Relaxed crystal structures

La16CoTe15 (Im-3m), relaxed in r2SCAN+rVV10:
{"group": "Im-3m", "cell": {"a": 12.895}, "sites": [["Co", "2a", 0, 0, 0], ["Te", "6b", 0, 0.5, 0.5], ["Te", "24h", 0, 0.2504, 0.2504], ["La", "12e", 0.2263, 0, 0], ["La", "8c", 0.25, 0.25, 0.25], ["La", "12d", 0.25, 0, 0.5]]}

La8CoTe7 (Fm-3m), relaxed in r2SCAN+rVV10:
{"group": "Fm-3m", "cell": {"a": 12.868}, "sites": [["Co", "4a", 0, 0, 0], ["Te", "4b", 0.5, 0.5, 0.5], ["Te", "24d", 0, 0.25, 0.25], ["La", "24e", 0.2256, 0, 0], ["La", "8c", 0.25, 0.25, 0.25]]}

La8CuTe7 (Fm-3m), relaxed in r2SCAN+rVV10:
{"group": "Fm-3m", "cell": {"a": 12.855}, "sites": [["Cu", "4a", 0, 0, 0], ["Te", "4b", 0.5, 0.5, 0.5], ["Te", "24d", 0, 0.25, 0.25], ["La", "24e", 0.2372, 0, 0], ["La", "8c", 0.25, 0.25, 0.25]]}

La8SiTe7 (Fm-3m), relaxed in r2SCAN+rVV10:
{"group": "Fm-3m", "cell": {"a": 12.89}, "sites": [["Si", "4a", 0, 0, 0], ["Te", "4b", 0.5, 0.5, 0.5], ["Te", "24d", 0, 0.25, 0.25], ["La", "24e", 0.2349, 0, 0], ["La", "8c", 0.25, 0.25, 0.25]]}

La4SiTe3 (Pm-3m), relaxed in r2SCAN+rVV10:
{"group": "Pm-3m", "cell": {"a": 6.411}, "sites": [["Si", "1a", 0, 0, 0], ["Te", "3c", 0, 0.5, 0.5], ["La", "3d", 0.5, 0, 0], ["La", "1b", 0.5, 0.5, 0.5]]}

La4AlTe3 (Pm-3m), relaxed in r2SCAN:
{"group": "Pm-3m", "cell": {"a": 6.481}, "sites": [["Al", "1a", 0, 0, 0], ["Te", "3c", 0, 0.5, 0.5], ["La", "3d", 0.5, 0, 0], ["La", "1b", 0.5, 0.5, 0.5]]}

La4AlBiTe2 (P4/mmm), relaxed in r2SCAN:
{"group": "P4/mmm", "cell": {"a": 6.533, "c": 6.522}, "sites": [["Al", "1a", 0, 0, 0], ["Bi", "1c", 0.5, 0.5, 0], ["Te", "2e", 0, 0.5, 0.5], ["La", "2f", 0, 0.5, 0], ["La", "1b", 0, 0, 0.5], ["La", "1d", 0.5, 0.5, 0.5]]}

La4GaTe3 (Pm-3m), relaxed in r2SCAN+rVV10:
{"group": "Pm-3m", "cell": {"a": 6.423}, "sites": [["Ga", "1a", 0, 0, 0], ["Te", "3c", 0, 0.5, 0.5], ["La", "3d", 0.5, 0, 0], ["La", "1b", 0.5, 0.5, 0.5]]}

La2Ga2Te (R-3m), relaxed in r2SCAN+rVV10:
{"group": "R-3m", "cell": {"a": 4.347, "c": 25.368}, "sites": [["Te", "3a", 0, 0, 0], ["La", "6c", 0, 0, 0.4149], ["Ga", "6c", 0, 0, 0.1776]]}

La4AlTe3 (I4/mmm), relaxed in r2SCAN:
{"group": "I4/mmm", "cell": {"a": 6.482, "c": 13.014}, "sites": [["La", "4c", 0, 0.5, 0], ["La", "4e", 0, 0, 0.2442], ["Al", "2a", 0, 0, 0], ["Te", "4d", 0, 0.5, 0.25], ["Te", "2b", 0, 0, 0.5]]}

La4GaTe3 (Cmmm), relaxed in r2SCAN+rVV10:
{"group": "Cmmm", "cell": {"a": 9.177, "b": 12.871, "c": 4.518}, "sites": [["La", "4g", 0.2658, 0, 0], ["La", "4j", 0, 0.2605, 0.5], ["Ga", "2c", 0.5, 0, 0.5], ["Te", "2d", 0, 0, 0.5], ["Te", "4e", 0.25, 0.25, 0]]}
